Relaxed structures: NbVO5

In NbVO5, one Nb atom in 4 was replaced by Zr, Hf or Ta. All runs used one cell of 28 atoms, in which the atoms and the lattice relaxed.

NbVO5 (Pnma), relaxed in r2SCAN+rVV10:
{"group": "Pnma", "cell": {"a": 11.881, "b": 5.547, "c": 6.96}, "sites": [["Nb", "4c", 0.0587, 0.25, 0.1568], ["O", "4a", 0, 0, 0], ["O", "4c", 0.0785, 0.75, 0.6799], ["O", "4c", 0.2039, 0.25, 0.0265], ["O", "8d", 0.1231, 0.5003, 0.3435], ["V", "4c", 0.1543, 0.75, 0.4711]]}

Zr substituting for Nb in NbVO5 (Pnma), 1 in 4, spin-polarized, relaxed in r2SCAN:
28
Lattice="0 5.5993 0 0.0317 0 7.0443 11.9877 0 0.0542" pbc="T T T"
O 2.541 1.4 0.058
V 7.808 4.199 0.23
O 7.401 2.81 1.117
O 7.401 5.589 1.117
Zr 0.791 1.4 1.167
O 5.027 1.4 1.322
Nb 6.67 1.4 2.42
O 11.067 1.4 2.422
O 1.621 2.847 2.41
O 1.621 5.552 2.41
O 8.422 1.4 3.295
V 1.912 4.199 3.365
O 6.008 2.806 3.534
O 6.008 5.593 3.534
V 10.084 1.4 3.788
O 3.566 4.199 3.888
O 10.42 0.025 4.731
O 10.42 2.774 4.731
O 0.838 4.199 4.693
Nb 5.348 4.199 4.678
O 7.009 4.199 5.776
O 4.679 0.01 5.974
O 4.679 2.79 5.974
Nb 11.245 4.199 5.968
V 4.242 1.4 6.849
O 9.518 4.199 6.941
O 11.973 2.842 7.044
O 11.973 5.557 7.044

Zr substituting for Nb in NbVO5 (Pnma), 1 in 4, spin-polarized, relaxed in PBEsol:
28
Lattice="0 5.5866 0 0.0311 0 7.0472 11.9986 0 0.0531" pbc="T T T"
O 2.553 1.397 0.101
V 7.818 4.19 0.225
Zr 0.763 1.397 1.15
O 7.426 2.802 1.129
O 7.426 5.578 1.129
O 5.067 1.397 1.302
Nb 6.704 1.397 2.425
O 11.086 1.397 2.424
O 1.611 2.834 2.417
O 1.611 5.546 2.417
O 8.429 1.397 3.299
V 1.904 4.19 3.361
O 6.014 2.799 3.534
O 6.014 5.581 3.534
V 10.103 1.397 3.797
O 3.57 4.19 3.876
O 10.432 0.018 4.723
O 10.432 2.776 4.723
O 0.84 4.19 4.703
Nb 5.334 4.19 4.671
O 6.984 4.19 5.795
O 4.662 0.008 5.96
O 4.662 2.785 5.96
Nb 11.285 4.19 5.993
V 4.247 1.397 6.856
O 9.518 4.19 6.913
O 11.977 2.823 7.044
O 11.977 5.557 7.044

Zr substituting for Nb in NbVO5 (Pnma), 1 in 4, spin-polarized, relaxed in r2SCAN+rVV10:
28
Lattice="0 5.5876 0 0.0472 0 7.0139 11.9384 0 0.0806" pbc="T T T"
V 7.771 4.191 0.231
O 7.321 2.797 1.093
O 7.321 5.585 1.093
Zr 0.803 1.397 1.159
O 4.937 1.397 1.38
Nb 6.63 1.397 2.408
O 1.672 2.838 2.378
O 1.672 5.543 2.378
O 11.054 1.397 2.467
O 8.39 1.397 3.267
V 1.928 4.191 3.343
O 5.987 2.8 3.531
O 5.987 5.582 3.531
V 10.034 1.397 3.806
O 3.558 4.191 3.923
O 0.811 4.191 4.638
Nb 5.354 4.191 4.684
O 10.34 0.023 4.759
O 10.34 2.771 4.759
O 7.063 4.191 5.713
O 4.726 0.003 5.997
O 4.726 2.791 5.997
Nb 11.205 4.191 5.97
V 4.243 1.397 6.844
O 2.565 1.397 7.008
O 11.944 2.835 7.038
O 9.506 4.191 6.998
O 11.944 5.547 7.038

Hf substituting for Nb in NbVO5 (Pnma), 1 in 4, spin-polarized, relaxed in r2SCAN:
28
Lattice="0 5.5933 0 0.0272 0 7.0332 11.9741 0 0.0465" pbc="T T T"
O 2.525 1.398 0.076
V 7.804 4.195 0.226
O 7.4 2.807 1.115
O 7.4 5.583 1.115
Hf 0.782 1.398 1.168
O 5.025 1.398 1.312
Nb 6.668 1.398 2.415
O 11.053 1.398 2.395
O 1.596 2.839 2.401
O 1.596 5.551 2.401
O 8.416 1.398 3.295
V 1.9 4.195 3.348
O 5.999 2.802 3.527
O 5.999 5.588 3.527
V 10.083 1.398 3.771
O 3.559 4.195 3.852
O 10.425 0.025 4.712
O 10.425 2.771 4.712
O 0.851 4.195 4.694
Nb 5.33 4.195 4.667
O 6.989 4.195 5.768
O 4.649 0.009 5.957
O 4.649 2.788 5.957
Nb 11.241 4.195 5.959
V 4.219 1.398 6.839
O 9.508 4.195 6.917
O 11.964 2.835 7.034
O 11.964 5.555 7.034

Hf substituting for Nb in NbVO5 (Pnma), 1 in 4, spin-polarized, relaxed in PBEsol (doubtful):
28
Lattice="0 5.582 0 0.0263 0 7.0381 11.9884 0 0.045" pbc="T T T"
O 2.54 1.396 0.117
V 7.815 4.187 0.221
O 7.43 2.8 1.128
O 7.43 5.573 1.128
Hf 0.759 1.396 1.152
O 5.069 1.396 1.29
Nb 6.701 1.396 2.421
O 11.074 1.396 2.398
O 1.589 2.828 2.411
O 1.589 5.545 2.411
O 8.423 1.396 3.299
V 1.893 4.187 3.349
O 6.006 2.796 3.527
O 6.006 5.577 3.527
V 10.103 1.396 3.78
O 3.563 4.187 3.845
O 10.438 0.018 4.704
O 10.438 2.773 4.704
O 0.85 4.187 4.704
Nb 5.318 4.187 4.66
O 6.962 4.187 5.791
O 4.634 0.008 5.945
O 4.634 2.783 5.945
Nb 11.281 4.187 5.985
V 4.227 1.396 6.845
O 9.508 4.187 6.888
O 11.97 2.819 7.036
O 11.97 5.554 7.036

Hf substituting for Nb in NbVO5 (Pnma), 1 in 4, spin-polarized, relaxed in r2SCAN+rVV10:
28
Lattice="0 5.582 0 0.0416 0 7.0039 11.9307 0 0.071" pbc="T T T"
O 2.503 1.395 0.017
V 7.771 4.186 0.226
O 7.327 2.794 1.091
O 7.327 5.579 1.091
Hf 0.793 1.395 1.159
O 4.941 1.395 1.367
Nb 6.631 1.395 2.405
O 11.043 1.395 2.434
O 1.641 2.831 2.371
O 1.641 5.542 2.371
O 8.387 1.395 3.269
V 1.916 4.186 3.328
O 5.982 2.796 3.525
O 5.982 5.577 3.525
V 10.039 1.395 3.787
O 3.554 4.186 3.881
O 0.83 4.186 4.646
O 10.354 0.023 4.737
O 10.354 2.768 4.737
Nb 5.336 4.186 4.672
O 7.041 4.186 5.707
O 4.693 0.002 5.979
O 4.693 2.789 5.979
Nb 11.207 4.186 5.961
V 4.22 1.395 6.834
O 11.939 2.827 7.028
O 9.499 4.186 6.97
O 11.939 5.546 7.028

Ta substituting for Nb in NbVO5 (Pnma), 1 in 4, relaxed in r2SCAN:
28
Lattice="0 5.5554 0 -0.0034 0 6.9782 11.9018 0 -0.0058" pbc="T T T"
O 2.433 1.389 0.198
V 7.785 4.167 0.203
Ta 0.706 1.389 1.114
O 7.424 2.785 1.096
O 7.424 5.548 1.096
O 5.039 1.389 1.231
O 10.983 1.389 2.235
Nb 6.652 1.389 2.398
O 1.466 2.779 2.388
O 1.466 5.554 2.388
O 8.377 1.389 3.295
V 1.831 4.167 3.285
O 5.943 2.779 3.484
O 5.943 5.555 3.484
V 10.068 1.389 3.69
O 3.51 4.167 3.68
O 10.435 0.008 4.577
O 10.435 2.77 4.577
Nb 5.25 4.167 4.582
O 0.92 4.167 4.724
O 6.86 4.167 5.734
O 4.472 0.006 5.873
O 4.472 2.772 5.873
Nb 11.205 4.167 5.899
V 4.11 1.389 6.769
O 9.464 4.167 6.774
O 0 -0.001 6.976
O 0 2.778 6.976

Ta substituting for Nb in NbVO5 (Pnma), 1 in 4, relaxed in PBEsol:
28
Lattice="0 5.5507 0 -0.003 0 6.9808 11.8982 0 -0.0051" pbc="T T T"
O 2.44 1.388 0.207
V 7.78 4.163 0.206
Ta 0.708 1.388 1.113
O 7.427 2.78 1.104
O 7.427 5.546 1.104
O 5.055 1.388 1.222
O 10.995 1.388 2.249
Nb 6.652 1.388 2.395
O 1.473 2.776 2.383
O 1.473 5.55 2.383
O 8.38 1.388 3.285
V 1.829 4.163 3.285
O 5.942 2.776 3.485
O 5.942 5.55 3.485
V 10.066 1.388 3.695
O 3.504 4.163 3.697
O 10.424 0.006 4.588
O 10.424 2.769 4.588
Nb 5.248 4.163 4.585
O 0.9 4.163 4.716
O 6.842 4.163 5.747
O 4.468 0.005 5.869
O 4.468 2.771 5.869
Nb 11.197 4.163 5.896
V 4.114 1.388 6.768
O 9.455 4.163 6.765
O -0.001 2.777 6.978
O -0.001 5.549 6.978

Ta substituting for Nb in NbVO5 (Pnma), 1 in 4, relaxed in r2SCAN+rVV10:
28
Lattice="0 5.5463 0 -0.0035 0 6.9582 11.8793 0 -0.0059" pbc="T T T"
O 2.421 1.387 0.186
V 7.775 4.16 0.2
Ta 0.701 1.387 1.113
O 7.406 2.775 1.088
O 7.406 5.544 1.088
O 5.011 1.387 1.24
O 10.942 1.387 2.213
O 1.457 0.003 2.388
Nb 6.637 1.387 2.388
O 1.457 2.77 2.388
O 8.355 1.387 3.3
V 1.832 4.16 3.279
O 5.932 2.774 3.474
O 5.932 5.546 3.474
V 10.046 1.387 3.676
O 3.511 4.16 3.654
O 10.421 0.003 4.558
O 10.421 2.77 4.558
Nb 5.243 4.16 4.571
O 0.939 4.16 4.726
O 6.865 4.16 5.705
O 4.466 0.001 5.861
O 4.466 2.772 5.861
Nb 11.187 4.16 5.878
V 4.098 1.387 6.752
O 9.452 4.16 6.766
O 0 0 6.956
O 0 2.774 6.956

Ta substituting for Nb in NbVO5 (Pnma), 1 in 4, relaxed in HSE06:
28
Lattice="0 5.533 0 -0.0039 0 6.9585 11.8625 0 -0.0067" pbc="T T T"
O 2.438 1.383 0.209
V 7.754 4.15 0.204
Ta 0.713 1.383 1.11
O 7.405 2.784 1.094
O 7.405 5.515 1.094
O 5.048 1.383 1.208
O 10.969 1.383 2.248
Nb 6.632 1.383 2.398
O 1.474 2.777 2.378
O 1.474 5.522 2.378
O 8.352 1.383 3.264
V 1.823 4.15 3.28
O 5.922 2.768 3.472
O 5.922 5.532 3.472
V 10.035 1.383 3.681
O 3.488 4.15 3.696
O 10.386 0.018 4.566
O 10.386 2.748 4.566
Nb 5.231 4.15 4.565
O 0.889 4.15 4.688
O 6.813 4.15 5.734
O 4.454 0.015 5.852
O 4.454 2.751 5.852
Nb 11.159 4.15 5.891
V 4.105 1.383 6.746
O 9.424 4.15 6.738
O -0.002 2.77 6.953
O -0.002 5.53 6.953
